Relaxed point defects in Ag2HgSnSe4 (Pmn21)

Each is one defect in a periodic cell, named by the atoms that it adds and removes. Nearby atoms may have rearranged, and its site needn't be the most stable one. Unless it was free, the lattice is the bulk crystal's, which may come from another functional.

Sn in place of one Ag atom (Ag11Hg6Se24Sn7, charge +2, atomic moments summing to 0.7 μB), relaxed in r2SCAN+rVV10:
48
Lattice="0 7.4504 -7.073 8.3856 0 -7.073 -8.3856 -7.4504 -7.073" pbc="T T T"
Se 0.058 -2.283 -18.821
Se 2.109 1.319 -18.542
Ag -2.138 -1.41 -17.701
Se -0.072 -4.791 -15.266
Se 2.071 -1.194 -15.176
Se 4.187 2.282 -15.245
Se -0.045 2.567 -15.157
Se -2.045 -1.176 -15.122
Hg -3.94 -2.85 -14.338
Sn 0.027 -2.412 -14.279
Hg 4.222 4.752 -14.346
Ag 1.996 1.276 -14.18
Ag -2.074 1.301 -14.074
Se -4.171 -2.606 -11.662
Se 0.106 -2.249 -11.733
Se 4.141 -2.577 -11.606
Se 2.148 1.208 -11.59
Se 4.165 4.86 -11.633
Se -2.149 -6.307 -11.521
Se -2.123 1.11 -11.509
Se 6.217 1.112 -11.547
Hg -0.013 2.657 -10.913
Sn -4.225 -4.982 -10.813
Hg -0.247 -4.627 -10.75
Sn 4.19 2.49 -10.763
Ag -6.156 -1.212 -10.707
Sn -4.091 2.521 -10.71
Ag -2.102 -1.422 -10.587
Ag 2.151 6.167 -10.599
Ag 2.204 -1.187 -10.513
Se -4.152 -5.042 -8.182
Se 4.123 2.206 -8.2
Se 0.02 2.608 -8.153
Se 2.065 -1.229 -7.954
Se -2.004 -1.142 -8.027
Se 6.305 -1.146 -7.997
Se 2.133 6.11 -8.01
Sn -6.361 -6.193 -7.158
Hg -4.131 -2.467 -7.2
Sn 0.001 -2.503 -7.188
Sn -0.069 4.952 -7.231
Ag 1.931 1.25 -7.041
Ag -1.998 1.388 -7.048
Ag 6.332 1.37 -7.038
Se -0.003 -2.311 -4.636
Se 2.101 1.181 -4.449
Hg -0.111 2.662 -4.04
Ag -2.166 -1.393 -3.49

Sn in place of one Hg atom (Ag12Hg5Se24Sn7, charge +2), loosely relaxed in r2SCAN+rVV10:
48
Lattice="0 7.4504 -7.073 8.3856 0 -7.073 -8.3856 -7.4504 -7.073" pbc="T T T"
Se 0.037 -2.304 -18.813
Se 2.076 1.231 -18.582
Ag -2.131 -1.389 -17.661
Se -0.009 -4.898 -15.259
Se 4.154 2.311 -15.251
Se 0.009 2.613 -15.213
Se -2.063 -1.19 -15.067
Se 2.066 -1.221 -15.061
Hg -4.209 -2.715 -14.435
Sn -0.004 -2.538 -14.407
Hg 4.266 4.784 -14.326
Ag -2.073 1.338 -14.157
Ag 2.016 1.276 -14.126
Se 4.182 -2.582 -11.671
Se -4.153 -2.547 -11.676
Se 0.039 -2.462 -11.727
Se 6.247 1.134 -11.55
Se -2.145 1.178 -11.575
Se 2.131 1.197 -11.554
Se 4.167 4.866 -11.618
Se -2.058 -6.218 -11.504
Sn 4.213 2.482 -10.751
Hg 0 2.674 -10.813
Sn -4.236 -4.876 -10.716
Sn 0.007 -4.833 -10.737
Sn -4.131 2.546 -10.711
Ag -6.192 -1.329 -10.579
Ag -2.094 -1.333 -10.599
Ag 2.188 -1.286 -10.594
Ag 2.134 6.156 -10.584
Se -4.24 -5.155 -8.172
Se 4.163 2.261 -8.188
Se 0 2.595 -8.113
Se 2.096 -1.196 -8.016
Se 6.332 -1.152 -7.993
Se -2.063 -1.134 -8.028
Se 2.066 6.265 -7.999
Hg -4.122 -2.679 -7.32
Sn 0.008 -2.38 -7.218
Sn 0.001 4.972 -7.233
Ag -6.439 -6.163 -7.053
Ag 1.983 1.293 -7.055
Ag -2.056 1.396 -7.045
Ag 6.355 1.37 -7.047
Se -0.005 -2.322 -4.669
Se 2.195 1.185 -4.479
Hg -0.037 2.655 -3.892
Ag -2.162 -1.357 -3.494

Hg in place of one Ag atom (Ag23Hg13Se48Sn12, charge +1), relaxed in r2SCAN+rVV10:
96
Lattice="8.3856 7.4504 -7.073 -8.3856 7.4504 -7.073 0 14.9009 7.073" pbc="T T T"
Se 0.007 12.569 -11.741
Hg -0.146 17.593 -10.764
Ag -2.16 13.536 -10.598
Ag 2.16 13.588 -10.612
Se -4.126 9.831 -8.204
Se 4.162 9.809 -8.206
Se -0.014 10.065 -8.119
Se 0.003 17.504 -8.096
Se 0.003 24.984 -8.12
Se 2.078 13.732 -8.032
Se -2.027 13.76 -8.02
Se -2.039 21.207 -8.011
Se 2.082 21.176 -7.998
Hg -4.146 12.318 -7.244
Hg 4.213 12.254 -7.249
Sn 0.022 12.44 -7.228
Sn 0.013 19.894 -7.225
Sn -0.011 27.349 -7.219
Hg -6.358 8.795 -7.113
Ag 2.007 8.762 -7.075
Ag 6.274 8.767 -7.051
Ag -2.054 16.266 -7.056
Ag 1.997 23.659 -7.062
Ag -1.987 8.769 -7.011
Ag 2.014 16.199 -7.046
Ag -2.017 23.704 -7.049
Se 0.014 5.121 -4.668
Se 0.014 12.565 -4.673
Se 0.017 20.007 -4.67
Se 4.188 4.843 -4.581
Se -4.196 4.853 -4.568
Se -4.193 12.309 -4.558
Se 4.202 12.304 -4.56
Se -8.352 12.575 -4.649
Se -4.184 19.744 -4.577
Se 4.18 19.738 -4.573
Se 2.128 8.622 -4.49
Se 6.22 8.587 -4.474
Se -6.282 8.658 -4.464
Se -6.256 16.077 -4.487
Se -2.139 16.064 -4.478
Se 2.127 16.067 -4.47
Se 6.237 16.059 -4.49
Se -2.144 23.513 -4.464
Se 2.127 23.519 -4.479
Se -2.124 8.597 -4.444
Sn -4.171 9.928 -3.695
Sn 4.175 9.923 -3.682
Hg 0.017 10.12 -3.72
Sn -4.195 17.367 -3.691
Sn 4.187 17.362 -3.681
Hg -0.012 17.553 -3.738
Sn -4.208 24.816 -3.713
Sn 4.18 24.821 -3.687
Hg 0.003 25.004 -3.747
Ag -2.154 6.082 -3.517
Ag 2.171 6.146 -3.543
Ag -6.211 13.616 -3.506
Ag -2.141 13.573 -3.532
Ag 2.164 13.584 -3.523
Ag 6.238 13.575 -3.522
Ag -2.149 20.999 -3.55
Ag 2.161 21.035 -3.53
Se -0.075 2.617 -1.067
Se -4.235 9.782 -1.149
Se 4.172 9.794 -1.13
Se -4.236 17.236 -1.134
Se 4.192 17.225 -1.124
Se 2.071 6.27 -0.951
Se -0.017 10.052 -1.028
Se -0.022 17.506 -1.03
Se -6.286 21.128 -0.953
Se -2.019 21.211 -0.965
Se 6.327 21.198 -0.958
Se -2.035 6.282 -0.933
Se -2.044 13.741 -0.946
Se 2.072 13.727 -0.937
Se 2.075 21.184 -0.946
Hg -4.15 12.24 -0.196
Hg 4.228 12.255 -0.21
Sn 0.012 12.435 -0.153
Hg -4.037 19.658 -0.17
Hg 4.205 19.685 -0.225
Sn 0.023 19.885 -0.156
Sn 0.017 4.995 -0.127
Ag -2.071 8.806 0.003
Ag 2.017 8.762 -0.001
Ag -2.068 16.238 0.008
Ag 2.015 16.216 -0.007
Se 0.004 12.558 2.404
Se -2.161 16.043 2.598
Se 2.124 16.054 2.594
Hg -0.03 17.537 3.207
Hg -0.024 10.095 3.313
Ag -2.165 13.536 3.528
Ag 2.169 13.564 3.512

Ag in place of one Hg atom (Ag25Hg11Se48Sn12, charge -1), relaxed in r2SCAN+rVV10:
96
Lattice="8.3856 7.4504 -7.073 -8.3856 7.4504 -7.073 0 14.9009 7.073" pbc="T T T"
Se 0.016 12.564 -11.728
Ag -0.036 17.533 -10.844
Ag -2.161 13.603 -10.609
Ag 2.179 13.644 -10.612
Se -4.222 9.799 -8.198
Se 4.189 9.804 -8.197
Se -0.018 17.52 -8.184
Se -0.008 10.058 -8.101
Se -0.008 24.964 -8.109
Se -2.042 13.746 -8.008
Se 2.08 13.726 -8.008
Se -2.021 21.195 -8.024
Se 2.061 21.178 -8.01
Hg -4.166 12.262 -7.236
Hg 4.24 12.265 -7.233
Sn 0.015 12.442 -7.221
Sn 0.014 19.844 -7.225
Sn 0.015 27.339 -7.212
Ag -2.061 8.797 -7.065
Ag 2.034 8.767 -7.073
Ag 1.962 16.24 -7.095
Ag -2.018 16.277 -7.074
Ag -2.042 23.683 -7.059
Ag 2.011 23.66 -7.063
Ag -6.369 8.782 -7.021
Ag 6.338 8.817 -7.019
Se 0.014 5.097 -4.672
Se -8.348 12.519 -4.664
Se 0.022 12.563 -4.663
Se 0.014 20.025 -4.663
Se -4.2 4.839 -4.565
Se 4.206 4.837 -4.567
Se 4.201 19.748 -4.582
Se -4.202 19.751 -4.585
Se -6.274 8.648 -4.454
Se -2.128 8.612 -4.479
Se 2.115 8.632 -4.484
Se 6.251 8.619 -4.457
Se -4.169 12.288 -4.545
Se 4.185 12.288 -4.543
Se 6.24 16.037 -4.461
Se -6.245 16.063 -4.473
Se -2.142 16.069 -4.481
Se 2.138 16.077 -4.494
Se -2.142 23.507 -4.471
Se 2.133 23.523 -4.473
Hg -0.006 17.564 -3.763
Sn -4.209 9.891 -3.692
Sn 4.204 9.889 -3.691
Hg -0.017 10.101 -3.731
Sn -4.195 17.378 -3.688
Sn 4.194 17.372 -3.689
Sn -4.203 24.811 -3.68
Sn 4.196 24.814 -3.679
Hg -0.015 25.007 -3.73
Ag 2.173 6.146 -3.555
Ag -2.155 6.107 -3.546
Ag 6.285 13.5 -3.546
Ag -6.235 13.563 -3.532
Ag -2.136 13.57 -3.526
Ag 2.166 13.6 -3.518
Ag -2.163 20.998 -3.532
Ag 2.173 21.035 -3.528
Se -4.21 9.779 -1.128
Se 4.163 9.78 -1.128
Se -4.211 17.244 -1.129
Se 4.178 17.241 -1.129
Se -0.007 2.63 -1
Se -2.042 6.297 -0.963
Se 2.08 6.271 -0.969
Se -0.013 10.057 -1.02
Se -0.009 17.505 -1.046
Se -2.04 13.745 -0.933
Se 2.079 13.722 -0.927
Se -6.315 21.189 -0.932
Se -2.04 21.19 -0.943
Se 2.078 21.172 -0.936
Se 6.353 21.207 -0.937
Hg -4.185 12.243 -0.233
Hg 4.267 12.241 -0.234
Hg -4.169 19.703 -0.193
Hg 4.244 19.7 -0.197
Sn 0.014 19.878 -0.152
Sn 0.015 5.022 -0.11
Sn 0.014 12.436 -0.142
Ag 2.014 8.738 0.005
Ag -2.059 8.783 0.023
Ag 2.013 16.215 0.007
Ag -2.046 16.252 0.019
Se 0.012 12.553 2.416
Se -2.13 16.065 2.602
Se 2.12 16.076 2.594
Hg -0.014 10.081 3.316
Hg -0.012 17.564 3.41
Ag -2.156 13.561 3.551
Ag 2.163 13.594 3.555
